Relaxed structures from a DFT study of these cases:
- the reaction O-H* + Ru(EtCp)2 → O-Ru(EtCp)* + EtCpH (Ru(EtCp)2 = bis(ethylcyclopentadienyl)ruthenium) at a full inhibitor layer of acetylacetone (enol) (bound by Hacac + OH* → C5H7O2* + H2O; 3.1 per nm²), less one molecule per cell, on amorphous Ta2O5 with 4.7 OH per nm²
- bis(ethylcyclopentadienyl)ruthenium adsorbed on a full inhibitor layer of acetylacetone (enol) (bound by Hacac + OH* → C5H7O2* + H2O; 3.1 per nm²), less one molecule per cell, on amorphous Ta2O5 with 4.7 OH per nm²
- the reaction [C5H7O2]* + Ru(EtCp)2 → EtCp* + [C5H7O2]Ru(EtCp)* (Ru(EtCp)2 = bis(ethylcyclopentadienyl)ruthenium) at a full inhibitor layer of acetylacetone (enol) (bound by Hacac + OH* → C5H7O2* + H2O; 3.1 per nm²), less one molecule per cell, on amorphous Ta2O5 with 4.7 OH per nm²
- the reaction O-H* + Ru(EtCp)2 → O-Ru(EtCp)* + EtCpH (Ru(EtCp)2 = bis(ethylcyclopentadienyl)ruthenium) at a full inhibitor layer of acetylacetone (enol) (bound by Hacac + OH* → C5H7O2* + H2O; 3.1 per nm²) on amorphous Ta2O5 with 4.7 OH per nm²
- the reaction [C5H7O2]* + Ru(EtCp)2 → EtCp* + [C5H7O2]Ru(EtCp)* (Ru(EtCp)2 = bis(ethylcyclopentadienyl)ruthenium) at a full inhibitor layer of acetylacetone (enol) (bound by Hacac + OH* → C5H7O2* + H2O; 3.1 per nm²) on amorphous Ta2O5 with 4.7 OH per nm²
- bis(ethylcyclopentadienyl)ruthenium adsorbed on a full inhibitor layer of acetylacetone (enol) (bound by Hacac + OH* → C5H7O2* + H2O; 3.1 per nm²) on amorphous Ta2O5 with 4.7 OH per nm²

They can include metastable forms and reference structures, such as a clean host or a free molecule. Learned potentials proposed many of the starting structures, and made any amorphous part.

A slab (C22H38O69RuTa24), relaxed in r2SCAN+rVV10 with the first 49 atoms held:
154
Lattice="11.1278 0 0 -0.443 11.4116 0 0 0 32.5" pbc="T T F"
H 3.724 9.519 6
H 2.882 7.387 6.176
O 2.842 9.295 6.318
O 2.924 6.495 6.567
H 0.595 9.244 6.573
H 1.854 0.684 7.546
O 0.745 9.534 7.479
H 6.773 5.905 7.679
O 9.882 7.999 7.74
O 7.698 6.181 7.752
O 4.599 10.291 7.785
O 2.536 0.328 8.125
O 4.84 5.154 8.054
Ta 2.679 9.712 8.248
Ta 3.183 6.081 8.387
O 7.596 0.341 8.471
O 9.711 10.951 8.577
H 5.228 4.593 8.747
O 1.61 5.16 8.701
O 10.525 2.332 8.774
O 10.202 5.142 8.752
Ta 9.133 6.652 8.841
O 3.209 7.957 8.753
Ta 5.841 0.005 9.033
O 1.934 2.64 8.963
Ta 10.502 9.309 9.037
O 4.866 1.625 9.154
Ta 9.224 1.087 9.33
Ta 0.371 3.85 9.551
O 7.918 2.576 9.663
O 1.227 9.525 9.707
Ta 3.028 1.444 9.814
O 8.508 8.423 9.819
O 3.427 10.754 9.916
O -0.254 7.551 10.129
O 3.652 5.793 10.381
O 8.093 5.995 10.474
O 5.946 4.169 10.618
O 5.814 10.594 10.649
Ta 7.89 4.029 10.814
O 9.86 3.814 10.904
O 9.649 0.663 11.041
O 5.704 8.032 10.97
O 10.435 9.963 11.014
O 1.763 1.004 11.234
O 3.557 2.826 11.165
O 1.224 3.877 11.188
Ta 7.494 7.897 11.373
O 2.809 8.551 11.393
Ta 4.341 4.616 11.551
Ta 0.817 8.448 11.562
Ta 4.321 9.613 11.648
Ta 0.239 0.011 12.205
O -0.068 2.026 12.525
O 7.761 9.384 12.485
O 7.981 3.494 12.562
O 1.359 6.784 12.562
Ta 1.958 2.694 12.693
O 1.006 9.984 12.697
O 3.742 11.116 12.663
O 10.325 8.063 12.813
O 5.37 5.542 12.889
Ta 10.015 3.564 12.977
O 2.938 4.587 12.968
O 9.924 5.423 12.976
O 7.716 6.835 13.039
O 4.789 8.841 13.378
O 3.62 2.269 13.598
O 1.613 0.879 13.678
O 9.771 11.089 13.706
O 0.753 3.919 13.773
Ta 1.753 5.759 14.055
Ta 9.679 6.944 14.125
Ta 8.294 10.107 14.186
Ta 3.418 0.485 14.31
Ta 6.513 5.915 14.338
O 6.805 11.253 14.254
O 9.31 3.151 14.697
O 2.972 7.017 14.766
O 2.998 10.025 14.925
O 0.154 6.446 15.011
O 8.74 8.443 15.018
O 6.384 4.189 15.137
Ta 4.113 8.531 15.127
O 8.339 5.711 15.24
O 5.619 7.092 15.392
O 5.011 0.805 15.465
O 2.413 4.344 15.673
H 1.008 8.611 15.797
O 2.492 1.205 16.024
Ta 8.067 3.784 15.976
Ta 6.687 0.323 16.078
O 5.548 9.651 16.092
O 8.203 10.789 16.148
O 7.5 2.024 16.347
H 1.121 10.155 16.609
C 3.02 4.18 16.771
C 1.014 9.08 16.78
H 8.458 10.283 16.93
H 5.721 9.324 16.988
C 2.948 1.626 17.148
H 4.619 5.524 17.1
O 3.322 8.448 17.055
O 9.685 4.156 17.164
H 3.037 6.267 17.228
H 0.061 8.887 17.272
C 3.198 2.953 17.467
C 3.596 5.371 17.461
H 8.291 8.09 17.648
C 2.156 8.563 17.61
H 3.357 11.178 17.746
O 7.153 4.405 17.761
H 0.584 5.735 17.78
O 6.146 11.363 17.954
C 3.204 0.57 18.183
C 9.915 4.76 18.276
H 3.649 3.086 18.443
H 2.249 0.13 18.485
H 0.804 4.133 18.453
H 3.646 5.238 18.539
C 0.217 5.05 18.552
C 8.085 8.433 18.656
C 7.561 4.811 18.901
C 1.905 8.228 18.928
H 5.971 7.728 19.037
H 3.713 0.956 19.063
Ru 7.16 10.26 19.121
C 8.904 5.093 19.169
H 9.947 9.562 19.226
H 0.881 8.36 19.256
C 6.87 8.214 19.388
H 0.371 5.499 19.531
C 8.97 9.192 19.5
H 5.697 5.571 19.627
O 4.005 7.429 19.708
C 2.809 7.683 19.894
C 6.52 4.935 19.961
H 6.102 3.94 20.138
H 9.168 5.528 20.123
C 7.008 8.84 20.681
C 8.316 9.413 20.743
H 6.931 5.326 20.889
C 2.229 7.385 21.269
H 1.149 7.523 21.328
H 4.999 9.105 21.273
H 2.485 6.36 21.547
H 8.699 10.002 21.563
C 5.966 8.929 21.747
H 5.515 6.831 21.981
H 2.707 8.041 22.002
H 6.192 9.791 22.381
C 5.877 7.657 22.593
H 6.849 7.389 23.013
H 5.178 7.796 23.419

A slab (C15H30O69Ta24), relaxed in r2SCAN+rVV10 with the first 49 atoms held:
138
Lattice="11.1278 0 0 -0.443 11.4116 0 0 0 30" pbc="T T F"
H 3.724 9.519 6
H 2.882 7.387 6.176
O 2.842 9.295 6.318
O 2.924 6.495 6.567
H 0.595 9.244 6.573
H 1.854 0.684 7.546
O 0.745 9.534 7.479
H 6.773 5.905 7.679
O 9.882 7.999 7.74
O 7.698 6.181 7.752
O 4.599 10.291 7.785
O 2.536 0.328 8.125
O 4.84 5.154 8.054
Ta 2.679 9.712 8.248
Ta 3.183 6.081 8.387
O 7.596 0.341 8.471
O 9.711 10.951 8.577
H 5.228 4.593 8.747
O 1.61 5.16 8.701
O 10.525 2.332 8.774
O 10.202 5.142 8.752
Ta 9.133 6.652 8.841
O 3.209 7.957 8.753
Ta 5.841 0.005 9.033
O 1.934 2.64 8.963
Ta 10.502 9.309 9.037
O 4.866 1.625 9.154
Ta 9.224 1.087 9.33
Ta 0.371 3.85 9.551
O 7.918 2.576 9.663
O 1.227 9.525 9.707
Ta 3.028 1.444 9.814
O 8.508 8.423 9.819
O 3.427 10.754 9.916
O -0.254 7.551 10.129
O 3.652 5.793 10.381
O 8.093 5.995 10.474
O 5.946 4.169 10.618
O 5.814 10.594 10.649
Ta 7.89 4.029 10.814
O 9.86 3.814 10.904
O 9.649 0.663 11.041
O 5.704 8.032 10.97
O 10.435 9.963 11.014
O 1.763 1.004 11.234
O 3.557 2.826 11.165
O 1.224 3.877 11.188
Ta 7.494 7.897 11.373
O 2.809 8.551 11.393
Ta 4.34 4.614 11.55
Ta 0.813 8.446 11.564
Ta 4.322 9.598 11.639
Ta 0.241 0.014 12.2
O -0.071 2.027 12.519
O 7.737 9.383 12.507
O 7.982 3.519 12.568
O 1.376 6.788 12.562
Ta 1.954 2.695 12.698
O 1.023 9.993 12.681
O 3.705 11.081 12.68
O 10.338 8.057 12.805
O 5.382 5.536 12.873
Ta 10.019 3.571 12.978
O 2.944 4.58 12.976
O 9.953 5.425 12.981
O 7.738 6.825 13.02
O 4.8 8.855 13.371
O 3.605 2.233 13.591
O 1.587 0.876 13.687
O 9.817 11.047 13.728
O 0.759 3.917 13.781
Ta 1.764 5.771 14.058
Ta 9.691 6.951 14.137
O 7.415 0.054 14.207
Ta 8.303 10.128 14.185
Ta 3.382 0.447 14.302
Ta 6.548 5.888 14.312
O 9.311 3.123 14.692
O 2.99 7.02 14.782
O 0.174 6.464 15.023
O 8.746 8.437 14.992
O 2.98 9.994 15.038
O 6.402 4.147 15.101
Ta 4.148 8.532 15.121
O 8.363 5.682 15.22
O 5.659 7.085 15.331
O 5.019 0.793 15.376
O 2.411 4.362 15.664
O 5.639 9.719 15.936
Ta 6.679 0.308 16.005
O 2.52 1.272 16.013
Ta 8.06 3.745 15.965
O 8.123 10.657 16.201
O 7.52 1.998 16.418
H 6.014 9.192 16.723
C 2.962 4.228 16.794
H 8.187 9.942 16.849
H 4.431 5.721 17.099
O 3.812 8.312 17.124
C 2.919 1.686 17.152
O 9.65 4.136 17.187
H 2.789 6.296 17.238
C 3.15 3.015 17.497
C 3.439 5.464 17.486
H 0.546 5.814 17.564
O 7.109 4.51 17.696
H 3.405 11.31 17.823
O 6.444 0.08 17.941
O 6.635 8.588 17.968
H 1.611 9.166 18.013
C 3.121 0.625 18.191
C 9.869 4.948 18.159
H 2.171 0.104 18.333
H 0.745 4.312 18.445
C 0.173 5.242 18.42
C 3.642 8.633 18.355
H 6.827 0.784 18.47
H 3.548 3.149 18.495
H 3.512 5.338 18.565
C 7.508 5.184 18.702
C 2.205 8.681 18.789
C 8.852 5.503 18.923
H 1.831 7.658 18.882
H 3.468 1.022 19.143
C 6.061 8.823 19.051
H 5.731 6.236 19.171
H 0.32 5.809 19.337
C 4.652 8.863 19.269
C 6.452 5.59 19.674
H 2.074 9.192 19.741
H 9.111 6.131 19.762
H 5.912 4.698 19.998
H 7.885 8.573 20.137
C 6.938 9.102 20.248
H 7.155 10.174 20.248
H 4.331 9.113 20.272
H 6.864 6.107 20.538
H 6.462 8.849 21.196

A slab (C22H38O69RuTa24), relaxed in r2SCAN+rVV10 with the first 49 atoms held:
154
Lattice="11.1278 0 0 -0.443 11.4116 0 0 0 32.5" pbc="T T F"
H 3.724 9.519 6
H 2.882 7.387 6.176
O 2.842 9.295 6.318
O 2.924 6.495 6.567
H 0.595 9.244 6.573
H 1.854 0.684 7.546
O 0.745 9.534 7.479
H 6.773 5.905 7.679
O 9.882 7.999 7.74
O 7.698 6.181 7.752
O 4.599 10.291 7.785
O 2.536 0.328 8.125
O 4.84 5.154 8.054
Ta 2.679 9.712 8.248
Ta 3.183 6.081 8.387
O 7.596 0.341 8.471
O 9.711 10.951 8.577
H 5.228 4.593 8.747
O 1.61 5.16 8.701
O 10.525 2.332 8.774
O 10.202 5.142 8.752
Ta 9.133 6.652 8.841
O 3.209 7.957 8.753
Ta 5.841 0.005 9.033
O 1.934 2.64 8.963
Ta 10.502 9.309 9.037
O 4.866 1.625 9.154
Ta 9.224 1.087 9.33
Ta 0.371 3.85 9.551
O 7.918 2.576 9.663
O 1.227 9.525 9.707
Ta 3.028 1.444 9.814
O 8.508 8.423 9.819
O 3.427 10.754 9.916
O -0.254 7.551 10.129
O 3.652 5.793 10.381
O 8.093 5.995 10.474
O 5.946 4.169 10.618
O 5.814 10.594 10.649
Ta 7.89 4.029 10.814
O 9.86 3.814 10.904
O 9.649 0.663 11.041
O 5.704 8.032 10.97
O 10.435 9.963 11.014
O 1.763 1.004 11.234
O 3.557 2.826 11.165
O 1.224 3.877 11.188
Ta 7.494 7.897 11.373
O 2.809 8.551 11.393
Ta 4.342 4.617 11.551
Ta 0.81 8.448 11.566
Ta 4.319 9.609 11.631
Ta 0.234 0.013 12.212
O -0.065 2.029 12.521
O 7.754 9.381 12.492
O 7.984 3.507 12.564
O 1.375 6.782 12.563
Ta 1.961 2.681 12.697
O 1.007 9.985 12.694
O 3.727 11.074 12.69
O 10.336 8.053 12.809
O 5.376 5.556 12.866
Ta 10.018 3.57 12.975
O 2.948 4.572 12.981
O 9.949 5.423 12.978
O 7.731 6.829 13.028
O 4.812 8.827 13.364
O 3.618 2.228 13.6
O 1.602 0.872 13.683
O 9.768 11.09 13.712
O 0.759 3.911 13.779
Ta 1.749 5.752 14.051
Ta 9.676 6.949 14.135
Ta 8.277 10.124 14.19
Ta 3.41 0.455 14.332
Ta 6.535 5.885 14.318
O 6.844 11.311 14.261
O 9.309 3.135 14.694
O 2.962 7 14.803
O 0.159 6.447 15.022
O 8.742 8.444 15.006
O 2.957 9.965 14.983
O 6.402 4.136 15.061
Ta 4.131 8.509 15.082
O 8.356 5.692 15.217
O 5.616 7.035 15.375
O 4.982 0.764 15.473
O 2.4 4.331 15.68
O 2.473 1.224 16.026
Ta 8.051 3.744 15.965
O 5.596 9.621 16.017
Ta 6.669 0.295 16.129
O 8.168 10.736 16.196
O 7.479 2.033 16.426
C 2.994 4.18 16.786
H 1.107 7.713 16.778
H 1.187 9.454 16.766
H 8.372 10.124 16.911
H 4.477 5.673 16.996
H 5.567 9.351 16.951
O 3.64 8.398 17.138
C 2.915 1.638 17.155
O 9.636 4.053 17.23
H 2.853 6.229 17.303
C 1.287 8.58 17.419
C 3.178 2.962 17.485
C 3.528 5.399 17.465
O 7.13 4.731 17.599
H 0.74 5.411 17.552
H 3.438 11.275 17.794
O 6.068 11.36 17.928
C 2.681 8.571 17.963
C 9.912 4.95 18.108
C 3.15 0.575 18.183
H 0.536 8.628 18.207
H 2.217 0.029 18.344
C 7.579 5.59 18.43
H 5.965 6.955 18.394
H 3.616 3.089 18.467
C 0.224 5.071 18.453
H 3.698 5.249 18.53
H 9.919 0.007 18.597
H 0.636 4.087 18.688
C 8.944 5.761 18.688
H 3.511 0.969 19.132
C 6.561 6.418 19.136
H 8.745 2.261 19.167
O 5.221 9.263 19.198
H 0.407 5.77 19.267
C 2.913 8.796 19.321
H 9.249 6.491 19.422
H 6.321 1.967 19.502
H 9.313 8.863 19.499
Ru 6.927 10.433 19.464
C 8.944 11.082 19.476
H 5.87 5.768 19.679
H 7.007 7.142 19.815
C 4.147 9.196 19.867
H 2.048 8.862 19.967
C 8.848 9.725 19.958
C 8.378 1.97 20.156
H 6.839 3.49 20.24
C 8.595 0.499 20.322
C 6.921 2.403 20.301
H 8.999 2.499 20.891
C 8.062 9.716 21.152
H 6.503 2.093 21.261
C 4.185 9.659 21.297
H 4.29 10.748 21.313
C 7.592 11.05 21.35
H 7.829 8.856 21.762
H 5.071 9.248 21.784
H 3.288 9.382 21.849
H 6.931 11.372 22.143
